Relaxed crystal structures

KAg3SnS4 (I222), relaxed in r2SCAN:
{"group": "I222", "cell": {"a": 6.987, "b": 6.8, "c": 8.696}, "sites": [["K", "2a", 0, 0, 0], ["Sn", "2c", 0, 0, 0.5], ["Ag", "2b", 0.5, 0, 0], ["Ag", "4j", 0, 0.5, 0.1681], ["S", "8k", 0.1991, 0.2127, 0.3479]]}

KAg3S2 (R-3m), relaxed in r2SCAN:
{"group": "R-3m", "cell": {"a": 4.329, "c": 26.232}, "sites": [["K", "3a", 0, 0, 0], ["Ag", "3b", 0, 0, 0.5], ["Ag", "6c", 0, 0, 0.2335], ["S", "6c", 0, 0, 0.4101]]}

KAgSc2S4 (R3m), relaxed in r2SCAN:
{"group": "R3m", "cell": {"a": 3.786, "c": 42.437}, "sites": [["K", "3a", 0, 0, 0], ["Ag", "3a", 0, 0, 0.1739], ["Sc", "3a", 0, 0, 0.7519], ["Sc", "3a", 0, 0, 0.2464], ["S", "3a", 0, 0, 0.3845], ["S", "3a", 0, 0, 0.1171], ["S", "3a", 0, 0, 0.8785], ["S", "3a", 0, 0, 0.6124]]}

KY2AgS4 (R3m), relaxed in r2SCAN:
{"group": "R3m", "cell": {"a": 4.037, "c": 41.91}, "sites": [["K", "3a", 0, 0, 0], ["Ag", "3a", 0, 0, 0.1779], ["Y", "3a", 0, 0, 0.4197], ["Y", "3a", 0, 0, 0.5779], ["S", "3a", 0, 0, 0.7166], ["S", "3a", 0, 0, 0.1198], ["S", "3a", 0, 0, 0.8754], ["S", "3a", 0, 0, 0.2793]]}

KLa2AgS4 (R3m), relaxed in r2SCAN:
{"group": "R3m", "cell": {"a": 4.283, "c": 41.611}, "sites": [["K", "3a", 0, 0, 0], ["Ag", "3a", 0, 0, 0.1805], ["La", "3a", 0, 0, 0.4203], ["La", "3a", 0, 0, 0.577], ["S", "3a", 0, 0, 0.7152], ["S", "3a", 0, 0, 0.1213], ["S", "3a", 0, 0, 0.8726], ["S", "3a", 0, 0, 0.2797]]}

KLu2AgS4 (R3m), relaxed in r2SCAN:
{"group": "R3m", "cell": {"a": 3.941, "c": 42.048}, "sites": [["K", "3a", 0, 0, 0], ["Ag", "3a", 0, 0, 0.1765], ["Lu", "3a", 0, 0, 0.4193], ["Lu", "3a", 0, 0, 0.5784], ["S", "3a", 0, 0, 0.7171], ["S", "3a", 0, 0, 0.1189], ["S", "3a", 0, 0, 0.8767], ["S", "3a", 0, 0, 0.2791]]}
